Relaxed point defects in Ag2InGaS4 (I-4)

Each is one defect in a periodic cell, named by the atoms that it adds and removes. Nearby atoms may have rearranged, and its site needn't be the most stable one. Unless it was free, the lattice is the bulk crystal's, which may come from another functional.

One S vacancy (Ag12Ga6In6S23, charge +2), loosely relaxed in r2SCAN:
47
Lattice="2.911 -8.7331 -5.4383 2.911 8.7331 -5.4383 8.7331 -2.911 5.4383" pbc="T T T"
Ag 5.797 -2.876 -8.216
S 4.301 -1.29 -6.86
S 10.073 -1.267 -6.903
S 7.337 1.366 -6.913
S 4.235 4.52 -6.859
S 7.376 -4.452 -6.807
Ag 2.973 -2.942 -5.47
In 5.895 0.004 -5.476
In 5.783 -5.844 -5.449
Ag 8.876 -2.869 -5.376
Ag 3.207 2.81 -5.35
S 7.061 4.288 -4.114
S 7.151 -7.334 -4.015
S 4.527 -4.282 -4.008
S 7.141 -1.568 -4.04
S 12.942 -1.524 -4.011
S 10.269 1.533 -4.044
S 4.508 7.388 -4.043
S 10.418 -4.265 -3.937
S 4.542 1.352 -3.826
Ag 9.072 -0.41 -3.075
Ga 5.35 3.278 -3.129
Ag 2.865 -5.766 -2.771
Ga 11.614 2.86 -2.755
Ga 5.796 -8.679 -2.739
Ag 8.723 -5.784 -2.723
Ga 5.839 -2.923 -2.738
Ga 11.66 -2.827 -2.631
Ag 2.662 -0.048 -2.646
S 10.141 4.206 -1.602
S 10.266 -7.38 -1.45
S 4.454 -1.547 -1.54
S 7.205 -4.195 -1.44
S 10.352 -1.558 -1.294
S 1.275 1.572 -1.343
Ag 5.836 -5.806 -0.075
In 2.9 -2.812 -0.125
In 8.733 -8.711 -0.034
In 8.764 -2.948 0.009
Ag 11.467 5.68 0.002
Ag 5.516 -0.437 0.384
In 9.419 3.317 0.528
S 10.036 -4.548 1.391
S 7.502 -1.376 1.438
S 10.163 1.212 1.44
Ag 5.698 -2.799 2.569
Ga 8.716 0.01 2.789

One S vacancy (Ag12Ga6In6S23, charge -2), loosely relaxed in r2SCAN:
47
Lattice="2.911 -8.7331 -5.4383 2.911 8.7331 -5.4383 8.7331 -2.911 5.4383" pbc="T T T"
Ag 5.972 -2.881 -8.066
Ag 5.805 2.912 -8.1
S 4.274 -1.335 -6.904
S 10.112 -1.349 -6.862
S 7.419 1.295 -6.88
S 7.374 -4.547 -6.792
S 4.277 4.569 -6.849
In 5.784 0.014 -5.469
In 5.801 -5.793 -5.409
In 11.601 -0.014 -5.403
Ag 8.686 2.992 -5.364
In 5.928 5.74 -5.355
Ag 8.696 -2.944 -5.295
S 10.467 -4.424 -4.192
S 4.331 1.542 -4.231
S 7.203 -7.411 -4.111
S 12.94 -1.546 -3.979
S 4.582 7.368 -4.013
S 4.512 -4.221 -3.949
S 7.173 -1.398 -3.912
S 10.312 1.547 -3.947
S 7.031 4.134 -3.845
Ag 8.788 -5.784 -2.867
Ga 11.59 -3.019 -2.819
Ga 5.907 -8.731 -2.743
Ga 5.84 -2.832 -2.677
Ag 3.004 -0.017 -2.7
Ga 5.708 2.42 -2.479
Ag 8.485 0.437 -2.352
S 10.176 -1.648 -1.6
S 7.194 -4.239 -1.455
S 10.243 -7.456 -1.41
S 1.348 1.543 -1.366
S 10.243 4.201 -1.422
S 4.562 -1.537 -1.292
Ag 6.275 0.641 -0.623
In 8.718 2.347 -0.281
Ag 11.416 0.054 -0.121
Ag 11.621 -5.822 -0.013
In 8.706 -2.86 -0.022
Ag 11.588 5.74 0.03
S 7.378 -1.218 1.314
S 10.033 -4.402 1.417
S 10.151 1.367 1.645
Ag 5.888 -2.961 2.561
Ga 8.725 -5.747 2.741
Ga 8.768 -0.024 2.748

One S vacancy (Ag12Ga6In6S23, charge +1, atomic moments summing to 0.7 μB), loosely relaxed in r2SCAN:
47
Lattice="2.911 -8.7331 -5.4383 2.911 8.7331 -5.4383 8.7331 -2.911 5.4383" pbc="T T T"
Ag 5.848 -2.938 -8.124
S 4.298 -1.283 -6.85
S 10.074 -1.28 -6.921
S 7.341 1.361 -6.912
S 4.216 4.544 -6.897
S 7.417 -4.475 -6.76
Ag 2.996 -2.975 -5.5
In 5.882 0.009 -5.477
In 5.79 -5.854 -5.446
Ag 8.894 -2.838 -5.343
Ag 3.242 2.885 -5.265
S 6.998 4.282 -4.155
S 10.271 1.507 -4.081
S 7.168 -7.323 -3.998
S 4.529 -4.296 -3.995
S 7.136 -1.552 -4.029
S 12.941 -1.541 -4.012
S 4.513 7.4 -4.042
S 10.376 -4.243 -3.908
S 4.545 1.314 -3.797
Ga 5.213 3.342 -3.218
Ag 9.097 -0.434 -3.061
Ga 5.803 -8.681 -2.75
Ag 2.839 -5.776 -2.76
Ag 8.756 -5.781 -2.696
Ga 5.841 -2.923 -2.738
Ag 2.629 -0.054 -2.668
Ga 11.625 -2.829 -2.628
S 10.085 4.192 -1.719
S 4.449 -1.54 -1.554
S 10.281 -7.429 -1.457
S 7.2 -4.186 -1.428
S 10.393 -1.52 -1.252
S 1.277 1.539 -1.306
Ag 5.829 -5.797 -0.056
In 2.876 -2.791 -0.147
Ag 11.443 5.652 -0.077
In 8.744 -8.742 -0.045
In 8.776 -2.928 0.005
Ag 5.511 -0.421 0.364
In 9.64 3.503 0.682
S 10.054 -4.567 1.339
S 7.477 -1.395 1.426
S 10.145 1.166 1.476
Ag 5.663 -2.833 2.54
Ga 8.665 -5.841 2.638
Ga 8.74 -0.039 2.768

One S vacancy (Ag12Ga6In6S23, charge -1, atomic moments summing to 0.7 μB), relaxed in r2SCAN:
47
Lattice="2.911 -8.7331 -5.4383 2.911 8.7331 -5.4383 8.7331 -2.911 5.4383" pbc="T T T"
Ag 5.913 -2.928 -8.108
Ag 5.817 2.913 -8.118
S 4.275 -1.338 -6.888
S 10.115 -1.346 -6.878
S 7.426 1.295 -6.899
S 7.39 -4.572 -6.823
S 4.295 4.549 -6.841
In 5.828 -0.008 -5.475
In 5.789 -5.81 -5.422
In 11.6 -0.021 -5.4
Ag 8.716 2.944 -5.379
In 5.92 5.759 -5.369
Ag 8.697 -2.915 -5.34
S 7.203 -7.423 -4.144
S 10.417 -4.394 -4.146
S 4.419 1.518 -4.135
S 4.53 -4.221 -3.969
S 12.951 -1.556 -3.99
S 4.561 7.35 -4.014
S 7.194 -1.407 -3.897
S 10.296 1.512 -3.914
S 7.089 4.152 -3.863
Ga 5.901 -8.744 -2.762
Ag 8.755 -5.82 -2.842
Ga 11.605 -2.99 -2.79
Ga 5.855 -2.848 -2.672
Ag 2.994 -0.044 -2.681
Ga 11.628 2.949 -2.684
Ga 5.796 2.578 -2.56
Ag 8.415 0.481 -2.361
S 10.182 -1.623 -1.567
S 10.239 -7.451 -1.409
S 7.2 -4.251 -1.443
S 1.331 1.556 -1.398
S 10.201 4.143 -1.401
S 4.581 -1.54 -1.289
Ag 6.29 0.706 -0.582
In 8.613 2.465 -0.214
Ag 11.501 -0.014 -0.091
Ag 11.604 -5.82 0.004
In 8.704 -2.868 -0.012
Ag 11.586 5.729 0.003
S 7.355 -1.211 1.289
S 10.013 -4.411 1.447
S 10.106 1.348 1.544
Ag 5.915 -2.919 2.608
Ga 8.733 -0.021 2.724

One Ga vacancy (Ag12Ga5In6S24, charge -3), loosely relaxed in r2SCAN:
47
Lattice="2.911 -8.7331 -5.4383 2.911 8.7331 -5.4383 8.7331 -2.911 5.4383" pbc="T T T"
Ga 8.723 -0.001 -8.152
Ag 5.988 -2.974 -7.957
Ag 5.793 2.884 -8.04
S 4.302 -1.329 -6.929
S 10.102 -1.323 -6.868
S 7.377 1.272 -6.819
S 4.261 4.56 -6.83
Ag 8.579 -2.999 -5.556
In 5.872 -5.714 -5.477
Ag 2.953 -2.902 -5.444
In 11.616 0.007 -5.444
In 5.711 0.052 -5.36
Ag 8.623 3.038 -5.354
Ag 2.996 2.811 -5.349
S 10.359 -4.281 -4.087
S 7.103 -7.38 -4.021
S 7.133 -1.551 -4.026
S 12.944 -1.53 -4.002
S 10.323 1.554 -4.019
S 4.526 7.369 -4.016
S 4.477 -4.291 -3.94
S 4.612 1.585 -3.935
S 7.021 4.257 -3.93
Ag 2.913 0.107 -2.941
Ag 8.74 -5.815 -2.815
Ga 11.634 -2.96 -2.757
Ga 5.806 -2.862 -2.722
Ga 11.627 2.911 -2.702
Ag 8.663 0.032 -2.55
S 7.187 -4.214 -1.456
S 10.293 -1.626 -1.456
S 4.434 -1.545 -1.468
S 7.165 1.684 -1.518
S 4.512 4.047 -1.496
S 10.275 -7.428 -1.438
S 1.355 1.601 -1.381
S 10.259 4.206 -1.424
Ag 5.922 0.086 -0.1
In 8.698 2.753 -0.063
In 8.718 -2.895 -0.019
Ag 11.634 5.786 -0.003
In 3.038 -2.942 0.056
S 10.02 -4.457 1.414
S 7.438 -1.356 1.446
S 10.095 1.374 1.483
Ag 5.777 -2.979 2.522
Ga 8.786 -0.004 2.73

One Ga vacancy (Ag12Ga5In6S24, charge -2, atomic moments summing to 0.8 μB), relaxed in r2SCAN:
47
Lattice="2.911 -8.7331 -5.4383 2.911 8.7331 -5.4383 8.7331 -2.911 5.4383" pbc="T T T"
Ga 8.72 0.004 -8.154
Ag 5.969 -2.983 -7.988
Ag 5.786 2.89 -8.044
S 4.291 -1.335 -6.925
S 10.106 -1.329 -6.888
S 7.384 1.285 -6.819
S 4.249 4.54 -6.806
In 5.861 -5.725 -5.472
Ag 8.587 -2.975 -5.538
In 11.617 -0.003 -5.455
Ag 2.938 -2.905 -5.434
In 5.716 0.054 -5.389
Ag 2.916 8.702 -5.446
Ag 2.988 2.789 -5.32
Ag 8.619 3.045 -5.346
S 10.343 -4.265 -4.076
S 7.102 -7.381 -4.032
S 7.117 -1.543 -4.026
S 12.949 -1.532 -4.008
S 10.328 1.561 -4.03
S 4.515 7.36 -4.01
S 4.473 -4.295 -3.947
S 4.639 1.597 -3.931
S 7.044 4.264 -3.899
Ag 2.954 0.109 -2.93
Ag 8.731 -5.819 -2.809
Ga 11.639 -2.943 -2.753
Ga 5.799 -2.875 -2.724
Ga 11.636 2.9 -2.7
Ag 8.676 0.028 -2.629
S 7.18 -4.22 -1.456
S 4.419 -1.553 -1.47
S 10.285 -1.609 -1.452
S 7.158 1.629 -1.488
S 4.514 4.078 -1.478
S 10.271 -7.419 -1.441
S 1.36 1.602 -1.407
S 10.259 4.209 -1.428
Ag 5.91 0.037 -0.063
In 8.682 2.804 -0.057
In 8.726 -2.916 -0.026
In 3.021 -2.954 0.064
S 10.03 -4.448 1.437
S 7.447 -1.348 1.426
S 10.09 1.381 1.461
Ag 5.832 -2.978 2.521
Ga 8.777 0.016 2.73

One In vacancy (Ag12Ga6In5S24, charge -3), relaxed in r2SCAN:
47
Lattice="2.911 -8.7331 -5.4383 2.911 8.7331 -5.4383 8.7331 -2.911 5.4383" pbc="T T T"
Ag 5.834 0.011 -10.825
Ag 5.704 -2.759 -8.013
Ag 5.959 2.75 -8.025
S 7.368 -4.45 -6.857
S 10.127 -1.299 -6.914
S 4.274 4.473 -6.87
S 4.336 -1.109 -6.756
S 7.296 1.074 -6.77
Ag 3.051 -2.836 -5.556
Ag 8.588 2.786 -5.57
In 5.824 -5.764 -5.446
In 11.617 -0.014 -5.424
In 5.836 5.795 -5.443
Ag 8.641 -2.734 -5.321
Ag 2.977 2.793 -5.307
S 7.152 -7.36 -4.063
S 10.312 -4.235 -4.054
S 6.911 -1.478 -4.105
S 4.696 1.488 -4.115
S 4.485 -4.312 -3.965
S 12.927 -1.531 -3.991
S 10.316 1.555 -4.002
S 7.14 4.269 -3.994
S 4.549 7.345 -4.014
Ag 8.608 -0.146 -2.882
Ag 3.046 0.117 -2.878
Ga 5.908 -2.889 -2.772
Ga 5.707 2.888 -2.77
Ga 5.782 -8.644 -2.691
Ag 8.726 -5.789 -2.742
Ga 11.68 -2.986 -2.652
Ga 11.665 2.889 -2.716
S 4.439 -1.647 -1.451
S 10.25 -1.578 -1.458
S 7.2 1.631 -1.471
S 10.277 -7.419 -1.413
S 7.172 -4.247 -1.368
S 1.378 1.607 -1.441
S 10.295 4.203 -1.41
Ag 5.837 -0.018 -0.089
In 8.775 -2.922 -0.015
In 8.693 2.905 0.003
S 10.071 -4.462 1.449
S 7.448 -1.36 1.423
S 10.052 1.388 1.436
Ag 5.829 -2.929 2.707
Ga 8.746 0.021 2.724

One In vacancy (Ag12Ga6In5S24, charge -2, atomic moments summing to 0.8 μB), relaxed in r2SCAN:
47
Lattice="2.911 -8.7331 -5.4383 2.911 8.7331 -5.4383 8.7331 -2.911 5.4383" pbc="T T T"
Ag 5.841 0.01 -10.827
Ag 5.935 2.788 -8.052
Ag 5.688 -2.759 -8.006
S 7.364 -4.452 -6.871
S 10.102 -1.301 -6.9
S 4.269 4.471 -6.869
S 7.284 1.121 -6.801
S 4.348 -1.091 -6.748
Ag 3.075 -2.837 -5.566
Ag 8.636 2.759 -5.574
In 5.835 -5.784 -5.451
In 11.63 -0.019 -5.438
In 5.828 5.79 -5.435
Ag 8.62 -2.746 -5.325
Ag 2.946 2.798 -5.327
S 7.149 -7.368 -4.052
S 10.303 -4.241 -4.059
S 4.647 1.489 -4.098
S 4.498 -4.304 -3.979
S 12.93 -1.536 -3.994
S 6.984 -1.441 -4.03
S 10.327 1.556 -4.008
S 7.147 4.252 -4.012
S 4.535 7.336 -4.004
Ga 5.87 -2.88 -2.763
Ag 8.693 -0.107 -2.828
Ag 3.014 0.102 -2.846
Ga 5.73 2.889 -2.772
Ga 5.773 -8.657 -2.699
Ag 8.735 -5.801 -2.737
Ga 11.687 -2.997 -2.672
Ag 8.723 5.811 -2.734
S 10.26 -1.6 -1.453
S 7.196 1.617 -1.474
S 10.288 -7.417 -1.414
S 7.157 -4.249 -1.395
S 4.428 -1.638 -1.446
S 1.379 1.6 -1.441
S 10.292 4.217 -1.42
Ag 5.829 -0.014 -0.078
In 8.753 -2.937 -0.009
In 8.703 2.908 -0.012
S 10.073 -4.475 1.432
S 7.442 -1.363 1.42
S 10.056 1.39 1.44
Ga 8.755 -5.833 2.726
Ga 8.743 0.013 2.723

One interstitial S atom (Ag12Ga6In6S25, charge -2), loosely relaxed in r2SCAN:
49
Lattice="2.911 -8.7331 -5.4383 2.911 8.7331 -5.4383 8.7331 -2.911 5.4383" pbc="T T T"
Ag 5.902 -2.784 -8.121
Ga 8.578 0.203 -8.104
S 7.146 1.612 -6.965
S 7.351 -4.486 -6.852
S 4.389 -1.194 -6.858
S 4.174 4.571 -6.823
S 9.336 -0.8 -6.258
Ag 9.146 -3.156 -5.716
In 5.782 -5.781 -5.415
Ag 3.002 -2.691 -5.384
In 5.943 0.092 -5.406
In 5.69 5.903 -5.413
S 6.904 4.116 -4.192
S 13.013 -1.455 -4.115
S 10.414 1.53 -4.051
S 7.102 -7.377 -4.025
S 10.482 -4.354 -4.044
S 4.514 -4.188 -3.98
S 7.13 -1.568 -3.991
S 4.431 1.505 -4.012
S 4.459 7.512 -4.016
Ga 11.812 -2.896 -2.856
Ag 8.709 -5.823 -2.769
Ag 2.714 -5.587 -2.822
Ag 8.413 5.336 -2.831
Ga 5.82 -2.834 -2.664
Ag 8.701 0.074 -2.744
Ga 5.716 2.855 -2.694
Ag 2.908 0.023 -2.59
S 10.412 -1.65 -1.633
S 1.344 1.695 -1.455
S 10.395 -7.127 -1.385
S 7.195 -4.198 -1.431
S 7.069 1.597 -1.434
S 10.241 4.11 -1.412
S 4.45 -1.572 -1.301
In 8.763 -8.75 -0.279
In 8.847 -2.877 -0.12
Ag 5.901 -5.883 -0.02
Ag 11.495 -0.016 0.021
In 8.784 2.683 0
S 8.099 -0.667 0.47
Ag 5.583 -0.952 0.855
S 10.016 -4.35 1.489
S 10.183 1.474 1.606
Ga 8.691 -5.81 2.685
Ga 8.524 -0.015 2.679
S 6.564 -1.344 3.166
Ag 8.671 -2.891 5.288

One interstitial S atom (Ag12Ga6In6S25, charge -1, atomic moments summing to 0.7 μB), loosely relaxed in r2SCAN:
49
Lattice="2.911 -8.7331 -5.4383 2.911 8.7331 -5.4383 8.7331 -2.911 5.4383" pbc="T T T"
Ag 5.902 -2.781 -8.112
Ga 8.554 0.195 -8.106
S 7.12 1.582 -6.972
S 7.337 -4.495 -6.862
S 4.352 -1.195 -6.887
S 4.181 4.571 -6.855
S 9.397 -0.84 -6.316
Ag 9.095 -3.166 -5.699
Ag 8.767 2.834 -5.472
In 5.808 -5.776 -5.386
Ag 3.018 -2.688 -5.354
In 5.904 0.071 -5.413
In 5.687 5.89 -5.429
S 12.957 -1.464 -4.186
S 6.903 4.121 -4.175
S 10.397 1.541 -4.073
S 7.114 -7.394 -3.996
S 10.437 -4.348 -4.027
S 4.521 -4.198 -3.953
S 7.138 -1.565 -4.007
S 4.421 1.5 -4.012
S 4.457 7.502 -4.029
Ag 2.685 -5.637 -2.87
Ga 11.769 -2.879 -2.868
Ag 8.679 0.108 -2.752
Ag 8.382 5.344 -2.783
Ag 8.69 -5.808 -2.736
Ga 5.838 -2.829 -2.662
Ga 5.713 2.841 -2.694
Ag 2.947 0.002 -2.574
S 10.378 -1.614 -1.628
S 10.418 -7.121 -1.39
S 7.185 -4.198 -1.404
S 7.048 1.571 -1.409
S 1.379 1.688 -1.431
S 10.22 4.12 -1.413
S 4.495 -1.562 -1.258
In 8.753 -8.698 -0.322
In 8.88 -2.924 -0.131
Ag 11.527 -0.015 -0.003
In 8.738 2.723 -0.006
S 8.1 -0.697 0.56
Ag 5.633 -0.891 0.89
S 10.028 -4.35 1.514
S 10.198 1.489 1.554
Ga 8.671 -5.809 2.674
Ga 8.672 0.065 2.728
S 6.64 -1.369 3.086
Ag 8.683 -2.894 5.29

One interstitial Ag atom (Ag13Ga6In6S24, charge +1), relaxed in r2SCAN:
49
Lattice="2.911 -8.7331 -5.4383 2.911 8.7331 -5.4383 8.7331 -2.911 5.4383" pbc="T T T"
Ag 5.842 -2.814 -8.145
Ga 8.627 0.13 -8.129
S 7.334 -4.478 -6.889
S 4.272 -1.263 -6.882
S 4.302 4.51 -6.855
S 7.28 1.407 -6.842
S 9.905 -1.192 -6.741
Ag 2.945 -8.541 -5.41
In 5.805 -5.748 -5.424
Ag 8.645 -2.987 -5.365
In 5.781 0.036 -5.418
S 6.869 4.133 -4.241
S 7.091 -7.29 -3.964
S 4.494 -4.209 -4.011
S 10.362 -4.234 -4.03
S 7.12 -1.501 -4.001
S 12.945 -1.472 -4.016
S 4.402 1.493 -3.977
S 10.33 1.562 -3.96
S 4.476 7.468 -4.004
Ag 8.78 4.487 -2.951
Ag 2.907 -5.757 -2.76
Ag 8.747 -5.738 -2.756
Ga 5.811 -2.863 -2.722
Ga 11.664 -2.865 -2.739
Ag 2.851 -0.052 -2.683
Ag 8.697 0.024 -2.693
Ga 5.696 2.874 -2.722
S 10.265 -7.394 -1.482
S 10.285 -1.583 -1.466
S 1.4 1.667 -1.454
S 7.169 1.663 -1.453
S 7.17 -4.198 -1.446
S 4.479 -1.551 -1.4
S 10.443 4.206 -1.311
Ag 11.651 -5.81 -0.067
In 8.809 -2.981 -0.069
In 8.735 -8.666 0.008
Ag 5.914 -5.846 -0.023
In 2.835 -2.766 -0.042
Ag 11.639 -0.004 -0.022
Ag 5.746 0.127 0.005
In 8.735 2.917 0.024
S 7.665 -1.164 1.197
S 10.061 -4.482 1.424
S 10.138 1.459 1.429
Ag 5.733 -1.508 2.483
Ga 8.794 -5.854 2.732
Ga 8.837 0.112 2.71

One interstitial Ga atom (Ag12Ga7In6S24, charge +3), loosely relaxed in r2SCAN:
49
Lattice="2.911 -8.7331 -5.4383 2.911 8.7331 -5.4383 8.7331 -2.911 5.4383" pbc="T T T"
Ag 5.804 -2.898 -8.189
Ga 8.527 0.005 -8.147
S 10.248 -1.194 -7.02
S 7.437 -4.439 -6.948
S 4.288 -1.342 -6.878
S 4.286 4.487 -6.88
S 7.309 1.32 -6.834
In 5.847 -5.654 -5.584
In 5.812 5.794 -5.456
Ag 2.964 -8.685 -5.426
In 5.778 -0.012 -5.415
Ag 8.699 2.818 -5.385
Ag 2.962 2.886 -5.445
Ag 8.613 -3.086 -5.235
Ag 3.059 -2.657 -5.179
In 11.64 0.002 -5.167
S 4.508 -4.314 -4.022
S 10.43 -4.244 -4.041
S 13.014 -1.579 -3.965
S 7.141 -1.531 -3.999
S 4.502 1.533 -3.987
S 7.122 4.258 -4.042
S 4.488 7.339 -4.032
S 7.092 -7.355 -3.949
S 10.276 1.563 -3.927
Ga 8.732 -8.715 -2.947
Ag 8.598 -5.402 -2.885
Ga 5.785 -2.877 -2.754
Ag 2.897 -0.045 -2.811
Ga 5.843 2.889 -2.751
Ag 8.83 5.49 -2.77
Ag 2.904 -5.808 -2.716
Ga 11.67 -2.9 -2.665
Ag 8.699 -0.021 -2.665
Ga 11.643 2.893 -2.663
S 10.128 -7.521 -1.577
S 4.409 -1.602 -1.459
S 7.023 -4.229 -1.386
S 10.272 -1.599 -1.415
S 1.454 1.576 -1.405
S 7.196 1.618 -1.416
S 10.36 4.206 -1.33
In 8.734 -3.017 -0.154
Ag 5.781 0.006 -0.16
In 8.776 2.88 0.002
S 9.949 -4.435 1.435
S 10.104 1.348 1.42
S 7.446 -1.361 1.497
Ga 8.919 -0.016 2.736

One interstitial Ga atom (Ag12Ga7In6S24, charge +1), relaxed in r2SCAN:
49
Lattice="2.911 -8.7331 -5.4383 2.911 8.7331 -5.4383 8.7331 -2.911 5.4383" pbc="T T T"
Ag 5.809 -3 -8.117
Ga 8.658 -0.108 -8.102
S 10.112 -1.375 -6.899
S 4.282 -1.348 -6.876
S 7.346 1.254 -6.851
S 4.31 4.487 -6.859
Ag 8.531 -2.83 -5.549
In 5.812 -5.848 -5.443
In 11.623 -0.126 -5.384
In 5.79 -0.023 -5.427
Ag 8.717 2.786 -5.41
In 5.81 5.789 -5.392
S 10.698 -3.87 -4.39
S 4.533 -4.229 -4.075
S 7.016 -7.47 -3.984
S 7.115 -1.529 -3.964
S 4.488 1.526 -4.025
S 10.386 1.515 -4.031
S 7.159 4.233 -4.016
S 4.459 7.286 -3.968
S 13.144 -1.427 -3.938
Ga 9.406 -6.85 -3.625
Ag 8.754 -4.359 -3.087
Ag 2.927 -0.05 -2.769
Ag 8.825 -0.028 -2.771
Ga 5.848 2.849 -2.761
Ag 3.062 -5.709 -2.668
Ga 5.758 -2.872 -2.706
Ga 11.824 -2.811 -2.711
Ga 11.684 2.871 -2.714
Ag 8.77 5.711 -2.681
S 7.213 1.5 -1.527
S 10.286 -7.593 -1.424
S 7.1 -4.214 -1.388
S 4.415 -1.601 -1.393
S 10.304 -1.642 -1.447
S 1.41 1.464 -1.375
S 4.479 4.125 -1.435
S 10.295 4.105 -1.411
Ag 11.573 -5.861 -0.099
In 8.767 -2.943 0.013
Ag 5.855 -0.06 0.001
Ag 11.651 -0.01 -0.04
In 8.729 2.762 0.005
Ag 11.572 5.74 0.026
S 10.066 -4.503 1.411
S 7.437 -1.442 1.464
S 10.071 1.266 1.482
Ga 8.825 -0.16 2.764

One interstitial Ga atom (Ag12Ga7In6S24, charge +2, atomic moments summing to 0.7 μB), loosely relaxed in r2SCAN:
49
Lattice="2.911 -8.7331 -5.4383 2.911 8.7331 -5.4383 8.7331 -2.911 5.4383" pbc="T T T"
Ag 5.822 -3.009 -8.12
Ga 8.628 -0.152 -8.072
S 4.312 -1.35 -6.881
S 10.134 -1.381 -6.908
S 7.336 1.249 -6.862
S 4.32 4.478 -6.872
S 7.424 -4.56 -6.848
In 5.791 -5.765 -5.474
Ag 8.619 -2.82 -5.479
Ag 2.949 2.862 -5.495
In 11.586 -0.095 -5.387
In 5.791 -0.015 -5.407
Ag 8.69 2.774 -5.414
In 5.824 5.782 -5.41
S 10.679 -4.054 -4.331
S 6.959 -7.471 -4.003
S 4.499 -4.221 -4.05
S 7.125 -1.53 -3.954
S 13.088 -1.467 -3.995
S 4.491 1.52 -3.988
S 10.371 1.535 -4.022
S 7.16 4.227 -4.017
S 4.461 7.275 -3.984
Ga 9.193 -6.873 -3.499
Ag 8.742 -4.391 -3.04
Ag 3.017 -5.764 -2.702
Ga 5.747 -2.853 -2.702
Ga 11.819 -2.849 -2.711
Ag 2.912 -0.048 -2.728
Ag 8.803 -0.01 -2.748
Ga 5.844 2.869 -2.747
Ag 8.76 5.708 -2.716
S 10.268 -7.559 -1.497
S 10.298 -1.658 -1.477
S 7.203 1.527 -1.457
S 10.358 4.164 -1.47
S 7.073 -4.219 -1.377
S 4.449 -1.565 -1.358
S 1.401 1.516 -1.38
Ag 11.592 -5.858 -0.116
In 8.876 2.757 -0.111
In 8.775 -2.951 0.004
Ag 11.622 5.752 0.029
Ag 5.879 -0.01 0.08
S 10.098 -4.493 1.391
S 10.089 1.275 1.445
S 7.438 -1.445 1.453
Ga 8.817 -5.863 2.694
Ga 8.84 -0.15 2.704

One interstitial In atom (Ag12Ga6In7S24, charge +3), loosely relaxed in r2SCAN:
49
Lattice="2.911 -8.7331 -5.4383 2.911 8.7331 -5.4383 8.7331 -2.911 5.4383" pbc="T T T"
Ga 8.626 -0.094 -8.164
S 4.432 -1.109 -6.994
S 10.063 -1.366 -6.897
S 7.322 1.322 -6.934
S 4.24 4.563 -6.903
S 7.412 -4.595 -6.761
In 5.752 -5.907 -5.486
Ag 8.681 -2.893 -5.472
Ag 3.136 2.891 -5.482
In 11.38 0 -5.331
In 6.013 0.104 -5.272
Ag 3.395 -2.258 -4.99
S 6.988 -7.533 -4.109
S 4.5 -4.283 -4.086
S 12.973 -1.393 -4.083
S 4.413 7.328 -4.063
S 10.18 1.64 -4.01
S 7.077 4.255 -4.044
S 10.439 -4.254 -3.877
S 7.201 -1.57 -3.95
S 4.492 1.5 -3.939
Ag 3.248 5.425 -3.004
Ag 2.887 -0.18 -2.852
Ga 5.831 -2.972 -2.756
Ag 8.661 5.761 -2.778
Ag 2.901 -5.723 -2.72
Ga 11.699 -2.613 -2.719
Ag 8.719 0.042 -2.675
Ga 5.818 2.908 -2.714
Ga 11.592 2.911 -2.745
Ag 8.4 -6.204 -2.57
In 11.545 -5.813 -2.208
S 1.397 1.489 -1.556
S 10.191 -7.683 -1.512
S 7.221 -4.292 -1.542
S 4.468 -1.657 -1.493
S 10.31 4.315 -1.473
S 10.291 -1.481 -1.367
S 7.151 1.593 -1.411
In 8.707 3.014 -0.215
Ag 5.739 -5.751 -0.125
In 8.698 -2.93 -0.135
Ag 5.771 -0.026 -0.073
Ag 11.64 -11.568 -0.007
In 2.904 -2.89 -0.032
S 9.943 -4.498 1.306
S 7.321 -1.48 1.287
S 9.851 1.46 1.528
Ga 8.666 -0.304 2.61

One interstitial In atom (Ag12Ga6In7S24, charge +1), loosely relaxed in r2SCAN:
49
Lattice="2.911 -8.7331 -5.4383 2.911 8.7331 -5.4383 8.7331 -2.911 5.4383" pbc="T T T"
Ag 5.805 -3.079 -8.073
Ga 8.61 -0.14 -8.116
S 4.308 -1.367 -6.862
S 10.109 -1.369 -6.921
S 4.3 4.472 -6.857
S 7.359 1.248 -6.841
Ag 8.5 -2.797 -5.588
In 5.766 -5.873 -5.47
In 11.629 -0.173 -5.362
In 5.799 -0.019 -5.419
Ag 8.735 2.778 -5.399
In 5.79 5.781 -5.387
S 10.754 -3.77 -4.437
S 6.907 -7.605 -4.123
S 4.541 -4.245 -4.08
S 4.491 1.533 -4.034
S 10.393 1.496 -4.033
S 7.161 4.23 -4.028
S 7.111 -1.526 -3.947
S 13.193 -1.414 -3.903
S 4.4 7.226 -3.946
In 9.302 -6.732 -3.589
Ag 8.827 -4.074 -3.033
Ag 8.863 -0.058 -2.753
Ag 2.941 -0.044 -2.794
Ga 5.861 2.84 -2.767
Ga 5.756 -2.899 -2.71
Ga 11.879 -2.817 -2.696
Ga 11.685 2.855 -2.72
Ag 8.775 5.711 -2.693
Ag 3.093 -5.691 -2.633
S 7.244 1.503 -1.546
S 7.116 -4.211 -1.382
S 10.332 -1.663 -1.424
S 4.382 -1.64 -1.429
S 1.392 1.439 -1.423
S 4.497 4.087 -1.405
S 10.307 4.111 -1.425
S 10.339 -7.631 -1.323
Ag 11.59 -5.834 -0.066
Ag 5.856 -0.091 -0.115
Ag 11.63 0.015 -0.014
In 8.732 2.802 0
Ag 11.585 5.742 0.034
In 8.76 -2.929 0.051
S 10.059 -4.503 1.418
S 7.399 -1.415 1.45
S 10.041 1.273 1.484
Ga 8.798 -0.158 2.763
